Relaxed point defects in Pd6Zn2Si (P-62m)

Each is one defect in a periodic cell, named by the atoms that it adds and removes. Nearby atoms may have rearranged, and its site needn't be the most stable one. Unless it was free, the lattice is the bulk crystal's, which may come from another functional.

One Zn vacancy (Pd54Si9Zn17), relaxed in r2SCAN:
80
Lattice="7.0837 0 -8.8812 -3.5418 6.1346 -8.8812 0 0 26.6437" pbc="T T T"
Pd 0.784 6.131 -13.323
Pd 2.623 4.557 -11.818
Pd 4.911 3.749 -10.366
Zn 3.564 2.074 -8.878
Zn 0 4.09 -8.884
Pd 2.62 4.565 -8.879
Pd -1.722 6.121 -8.879
Si 7.011 0.042 -7.429
Zn 3.54 2.066 -5.914
Zn 0 4.09 -5.92
Pd 2.619 4.566 -5.948
Pd -1.722 6.12 -5.948
Si 7.064 0.024 -4.441
Pd 1.376 2.395 -4.449
Pd -2.156 3.746 -4.449
Pd 0.78 6.129 -4.449
Zn 3.526 2.045 -2.966
Pd 2.587 4.52 -2.98
Pd -1.666 6.116 -2.98
Pd 6.126 1.621 -2.937
Zn 0 4.09 -2.898
Pd 4.304 0.002 -1.474
Pd 1.382 2.379 -1.485
Pd 4.876 3.777 -1.462
Si 3.549 6.062 -1.455
Pd 6.109 1.625 0.007
Pd -0.889 1.734 -0.007
Zn 3.506 2.049 0.003
Pd 2.485 4.497 -0.007
Pd -1.595 6.038 -0.007
Pd 4.302 0.004 1.472
Pd 1.372 2.376 1.485
Pd -2.17 3.759 1.485
Pd 4.882 3.772 1.468
Si 3.542 6.051 1.453
Zn 0 4.09 2.917
Pd -0.949 1.649 2.968
Pd 6.142 1.604 2.959
Zn 3.524 2.032 2.968
Pd 2.589 4.488 2.968
Pd -1.639 6.132 2.968
Si 3.53 6.106 4.441
Pd 1.353 2.371 4.453
Pd -2.165 3.778 4.453
Pd 0.812 6.121 4.453
Zn 3.549 2.031 5.915
Pd 2.616 4.495 5.944
Zn 0 4.09 5.961
Si 0.059 0.043 7.427
Pd 4.333 0.007 7.396
Pd 1.375 2.334 7.42
Pd 4.93 3.727 7.407
Zn 3.556 2.011 8.884
Zn 0 4.09 8.88
Pd 2.622 4.478 8.889
Si 0.072 0.042 10.334
Pd 1.376 2.342 10.349
Pd 4.34 0 10.367
Pd 4.929 3.724 10.354
Zn 3.562 2.036 11.849
Zn 0 4.09 11.803
Pd 2.624 4.517 11.841
Si 0.031 0.004 13.322
Pd 1.376 2.39 13.321
Pd -2.16 3.748 13.321
Pd 1.883 0.018 14.826
Pd -0.906 1.585 14.826
Zn 3.55 2.058 14.797
Zn 0 4.09 14.796
Pd -1.716 6.127 14.826
Pd 4.375 0.024 16.301
Si 7.017 0.03 16.308
Pd 1.391 2.406 16.289
Pd 1.895 0.032 17.77
Pd -0.898 1.583 17.765
Pd 4.368 0.021 19.23
Pd 1.394 2.407 19.235
Pd 1.86 0.014 20.722
Pd -0.897 1.583 20.696
Pd -0.921 1.634 23.663
